Relaxed structures: Cmcm ScSi(111) on Cmcm ScGe(111)

1 cell of ScSi(111) on 1 of ScGe(111), with [1-10] along [1-10]; the film is strained by +2.0% and +1.4% in the plane and −0.3% along its normal. The learned potential PET-MAD placed the film on the substrate, for up to three pairs of terminations. DFT then relaxed up to 6 Å on each side of the interface, with the rest of the substrate held and the rest of the film rigid, and the same atoms of each slab alone.

The interface (10 Ge, 20 Sc and 10 Si atoms), relaxed in r2SCAN+rVV10:
40
Lattice="5.4167 0 0 1.4834 5.2909 0 0 0 38.4" pbc="T T F"
Ge 4.45 1.566 6.997
Sc 5.692 4.139 7.309
Sc 1.667 1.007 7.815
Ge 2.964 3.479 7.761
Sc 4.251 1.563 9.837
Ge 4.528 4.324 9.754
Sc 1.696 3.616 10.423
Ge 1.385 0.856 10.555
Ge 3.063 1.695 12.353
Sc 4.244 4.217 12.477
Sc 5.623 0.977 13.078
Ge 1.387 3.5 13.202
Ge 3.054 4.352 14.999
Sc 2.759 1.583 15.114
Sc 5.614 3.628 15.716
Ge 5.314 0.86 15.84
Ge 1.566 1.715 17.627
Sc 2.747 4.241 17.771
Sc 4.122 0.996 18.357
Ge 5.325 3.518 18.484
Si 1.475 4.388 20.24
Sc 1.271 1.578 20.39
Sc 4.065 3.618 20.95
Si 3.882 0.816 21.095
Si 5.357 1.708 22.815
Sc 1.228 4.193 22.969
Sc 2.551 0.944 23.527
Si 3.841 3.434 23.682
Si 5.318 4.325 25.397
Sc 5.128 1.522 25.553
Sc 2.52 3.568 26.115
Si 2.33 0.765 26.271
Si 3.804 1.634 27.973
Sc 5.11 4.123 28.14
Sc 0.983 0.88 28.687
Si 2.33 3.37 28.824
Sc 3.606 1.404 30.686
Si 3.708 4.249 30.671
Sc 1.01 3.527 31.164
Si 0.839 0.785 31.467

The slab of Cmcm ScGe(111) alone (10 Ge and 10 Sc atoms), relaxed in r2SCAN+rVV10:
20
Lattice="5.4167 0 0 1.4834 5.2909 0 0 0 25.6" pbc="T T F"
Ge 4.45 1.566 7.017
Sc 5.692 4.139 7.329
Sc 1.667 1.007 7.835
Ge 2.964 3.479 7.781
Ge 4.528 4.324 9.774
Sc 4.251 1.563 9.857
Sc 1.696 3.616 10.443
Ge 1.385 0.856 10.575
Ge 3.063 1.695 12.373
Sc 4.244 4.217 12.497
Sc 5.623 0.977 13.098
Ge 1.387 3.5 13.222
Ge 3.055 4.35 15.022
Sc 2.747 1.59 15.164
Ge 5.331 0.885 15.823
Sc 5.606 3.645 15.761
Sc 2.796 4.199 17.749
Ge 1.502 1.719 17.872
Sc 4.187 1.067 18.264
Ge 5.441 3.631 18.592

The strained slab of Cmcm ScSi(111) alone (10 Sc and 10 Si atoms), relaxed in r2SCAN+rVV10:
20
Lattice="5.4167 0 0 1.4834 5.2909 0 0 0 25.6" pbc="T T F"
Si 1.365 4.227 7.159
Sc 1.203 1.47 7.457
Si 3.922 0.759 7.927
Sc 4.022 3.594 7.941
Si 5.319 1.637 9.804
Sc 1.23 4.131 9.928
Sc 2.544 0.881 10.479
Si 3.828 3.379 10.647
Si 5.301 4.256 12.364
Sc 5.111 1.453 12.521
Sc 2.503 3.499 13.082
Si 2.313 0.696 13.238
Si 3.787 1.565 14.941
Sc 5.094 4.053 15.108
Sc 0.966 0.811 15.655
Si 2.313 3.301 15.791
Si 3.691 4.18 17.639
Sc 3.589 1.335 17.654
Sc 0.993 3.458 18.131
Si 0.822 0.716 18.434
